Relaxed surfaces of SmIn3Pd4 (Im-3m)

Miller indices refer to the conventional cell with roughly a = 6.7 Å. A slab's termination, or an adsorbate's site, needn't be the most stable one. Unless it was free, the lattice is the bulk crystal's, which may come from another functional.

A (110) slab (6 In, 8 Pd and 2 Sm atoms), relaxed in RPBE with the first 8 atoms held:
16
Lattice="5.9229 0 0 -1.9743 5.5842 0 0 0 22.7141" pbc="T T F"
In 0 0 10.148
Pd 2.961 0 10.148
Pd -0.987 2.792 10.148
Sm 1.974 2.792 10.148
Pd 0.987 1.396 12.566
In 3.949 1.396 12.566
In 0 4.188 12.566
Pd 2.961 4.188 12.566
In 3.933 1.407 7.642
In 0.016 4.177 7.642
Pd 0.94 1.329 7.862
Pd 3.009 4.256 7.862
Pd 2.961 0 14.761
Pd -0.987 2.792 14.761
In 1.974 2.792 15.052
Sm 0 0 15.169

A (110) slab (6 In, 8 Pd and 2 Sm atoms), relaxed in RPBE with the first 8 atoms held:
16
Lattice="5.9229 0 0 -1.9743 5.5842 0 0 0 22.7141" pbc="T T F"
In 3.933 1.407 6.392
In 0.016 4.177 6.392
Pd 0.94 1.329 6.612
Pd 3.009 4.256 6.612
In 0 0 8.898
Pd 2.961 0 8.898
Pd -0.987 2.792 8.898
Sm 1.974 2.792 8.898
In 3.921 1.415 11.25
In 0.027 4.169 11.25
Pd 0.911 1.289 11.399
Pd 3.037 4.295 11.399
Pd 2.961 0 13.462
Pd -0.987 2.792 13.462
In 1.974 2.792 13.765
Sm 0 0 13.96

A (110) slab (6 In, 8 Pd and 2 Sm atoms), relaxed in RPBE with the first 8 atoms held:
16
Lattice="5.9229 0 0 -1.9743 5.5842 0 0 0 22.7141" pbc="T T F"
Sm 0 0 6.295
In 1.974 2.792 6.412
Pd 2.961 0 6.703
Pd -0.987 2.792 6.703
Pd 0.987 1.396 8.898
In 3.949 1.396 8.898
In 0 4.188 8.898
Pd 2.961 4.188 8.898
Pd 2.961 0 11.196
Pd -0.987 2.792 11.196
In 0 0 11.332
Sm 1.974 2.792 11.406
Pd 0.933 1.319 13.648
Pd 3.016 4.265 13.648
In 3.951 1.394 13.813
In -0.002 4.19 13.813

A (110) slab with C added as an adsorbate (1 C, 6 In, 8 Pd and 2 Sm atoms), relaxed in RPBE with the first 8 atoms held:
17
Lattice="5.9229 0 0 -1.9743 5.5842 0 0 0 22.7141" pbc="T T F"
In 3.933 1.407 6.392
In 0.016 4.177 6.392
Pd 0.94 1.329 6.612
Pd 3.009 4.256 6.612
In 0 0 8.898
Pd 2.961 0 8.898
Pd -0.987 2.792 8.898
Sm 1.974 2.792 8.898
In 3.98 1.374 11.164
In 0.072 4.137 11.325
Pd 0.95 1.233 11.424
Pd 3.102 4.278 11.424
Pd 3.32 0.053 13.489
Pd 5.006 2.437 13.489
In 2.179 2.648 13.711
C 0.306 3.972 14.085
Sm -1.669 5.368 14.139

A (110) slab with CH3 added as an adsorbate (1 C, 3 H, 6 In, 8 Pd and 2 Sm atoms), relaxed in RPBE with the first 8 atoms held:
20
Lattice="5.9229 0 0 -1.9743 5.5842 0 0 0 22.7141" pbc="T T F"
In 3.933 1.407 6.392
In 0.016 4.177 6.392
Pd 0.94 1.329 6.612
Pd 3.009 4.256 6.612
In 0 0 8.898
Pd 2.961 0 8.898
Pd -0.987 2.792 8.898
Sm 1.974 2.792 8.898
In 3.984 1.429 11.224
In 0.018 4.107 11.304
Pd 0.891 1.222 11.423
Pd 3.071 4.256 11.389
Pd 1.214 5.552 13.388
In 1.988 2.693 13.621
Pd 4.974 2.514 13.667
Sm -1.718 5.349 14.078
C -1.17 3.413 15.741
H -0.414 4.19 15.998
H 3.744 3.768 16.059
H 4.963 2.577 16.42

A (110) slab (6 In, 8 Pd and 2 Sm atoms), relaxed in RPBE with the first 8 atoms held:
16
Lattice="5.9229 0 0 -1.9743 5.5842 0 0 0 22.7141" pbc="T T F"
In 3.933 1.407 6.392
In 0.016 4.177 6.392
Pd 0.94 1.329 6.612
Pd 3.009 4.256 6.612
In 0 0 8.898
Pd 2.961 0 8.898
Pd -0.987 2.792 8.898
Sm 1.974 2.792 8.898
In -0.02 4.202 11.202
In 3.849 1.466 11.311
Pd 0.827 1.329 11.41
Pd 2.972 4.362 11.41
Pd -1.056 3.01 13.474
Pd 0.759 5.577 13.474
In 1.907 2.84 13.774
Sm 5.689 0.166 13.989
